Relaxed crystal structures

Cs4HfO4 (P21/c), relaxed in r2SCAN:
{"group": "P2_1/c", "cell": {"a": 11.75, "b": 7.367, "c": 11.837, "beta": 111.54}, "sites": [["Cs", "4e", 0.0591, 0.0859, 0.1984], ["Cs", "4e", 0.1591, 0.6101, 0.0883], ["Cs", "4e", 0.3672, 0.6596, 0.8905], ["Cs", "4e", 0.4311, 0.1793, 0.7963], ["Hf", "4e", 0.2432, 0.129, 0.9942], ["O", "4e", 0.0841, 0.2313, 0.9775], ["O", "4e", 0.2238, 0.5046, 0.3447], ["O", "4e", 0.3019, 0.5267, 0.6392], ["O", "4e", 0.361, 0.1726, 0.518]]}
